Relaxed surfaces of Ti3Si (P63/mmc)

Miller indices refer to the conventional cell with roughly a = 5.6 Å, c = 4.5 Å. A slab's termination, or an adsorbate's site, needn't be the most stable one. Unless it was free, the lattice is the bulk crystal's, which may come from another functional.

A (0001) slab with OH added as an adsorbate (HOSi12Ti36), relaxed in RPBE with the first 24 atoms held:
50
Lattice="0 9.8636 0 -8.5421 4.9318 0 0 0 21.5298" pbc="T T F"
Si -2.847 1.644 6.01
Si -5.695 6.576 6.01
Si 0 6.576 6.01
Ti 0 1.713 6.175
Ti -7.059 4.075 6.175
Ti -4.331 4.075 6.175
Ti -1.364 4.075 6.175
Ti -2.847 6.645 6.175
Ti -7.178 9.007 6.175
Ti -4.211 9.007 6.175
Ti -1.483 9.007 6.175
Ti -5.695 11.576 6.175
Ti -1.463 0.845 8.339
Ti -2.847 3.243 8.339
Ti -7.079 5.776 8.339
Ti -4.31 5.776 8.339
Ti -1.385 5.776 8.339
Ti -5.695 8.175 8.339
Ti 0 8.175 8.339
Ti -7.158 10.708 8.339
Ti -4.232 10.708 8.339
Si -5.695 3.288 8.386
Si 0 3.288 8.386
Si -2.847 8.22 8.386
Si -8.534 11.502 10.65
Si -2.856 11.502 10.65
Ti -0.008 1.682 10.678
Ti -7.081 4.097 10.679
Ti -4.309 4.097 10.678
Ti -1.394 4.083 10.678
Si -5.695 6.585 10.65
Ti -2.839 6.614 10.679
Ti -7.162 9.016 10.718
Ti -4.227 9.016 10.718
Ti -1.453 9.015 10.678
Ti -5.694 11.558 10.718
Ti -2.866 3.213 12.849
Ti -7.064 5.807 12.849
Ti -4.326 5.807 12.85
Ti -1.349 5.773 12.85
Ti -1.497 10.705 12.849
Ti -8.523 13.077 12.849
Ti -5.695 8.153 12.877
Ti -7.176 10.719 12.875
Ti -4.212 10.719 12.877
Si -0.062 3.251 12.989
Si -5.695 3.359 12.99
Si -2.785 8.183 12.989
O -5.694 9.864 14.155
H -5.699 9.866 15.126

A (0001) slab with OH added as an adsorbate (HOSi12Ti36), relaxed in RPBE with the first 24 atoms held:
50
Lattice="0 9.8636 0 -8.5421 4.9318 0 0 0 21.5298" pbc="T T F"
Si -2.847 1.644 6.01
Si -5.695 6.576 6.01
Si 0 6.576 6.01
Ti 0 1.713 6.175
Ti -7.059 4.075 6.175
Ti -4.331 4.075 6.175
Ti -1.364 4.075 6.175
Ti -2.847 6.645 6.175
Ti -7.178 9.007 6.175
Ti -4.211 9.007 6.175
Ti -1.483 9.007 6.175
Ti -5.695 11.576 6.175
Ti -1.463 0.845 8.339
Ti -2.847 3.243 8.339
Ti -7.079 5.776 8.339
Ti -4.31 5.776 8.339
Ti -1.385 5.776 8.339
Ti -5.695 8.175 8.339
Ti 0 8.175 8.339
Ti -7.158 10.708 8.339
Ti -4.232 10.708 8.339
Si -5.695 3.288 8.386
Si 0 3.288 8.386
Si -2.847 8.22 8.386
Si -5.695 6.575 10.641
Si 0 6.576 10.641
Si -2.847 1.644 10.697
Ti -0.014 1.683 10.679
Ti -7.074 4.084 10.687
Ti -4.298 4.078 10.678
Ti -1.397 4.08 10.678
Ti -2.848 6.627 10.688
Ti -7.162 9.016 10.688
Ti -4.233 9.034 10.678
Ti -1.465 9.035 10.679
Ti -5.681 11.545 10.678
Ti -7.077 5.795 12.847
Ti -4.33 5.768 12.846
Ti -1.363 5.771 12.846
Ti -5.679 8.159 12.846
Ti -0.015 8.164 12.847
Ti -7.161 10.729 12.846
Ti -1.452 0.839 12.927
Ti -2.844 3.255 12.926
Ti -4.241 10.7 12.927
Si -5.733 3.31 12.984
Si -8.504 8.242 12.987
Si -2.848 8.176 12.986
O -2.849 1.646 14.294
H -2.849 1.646 15.264
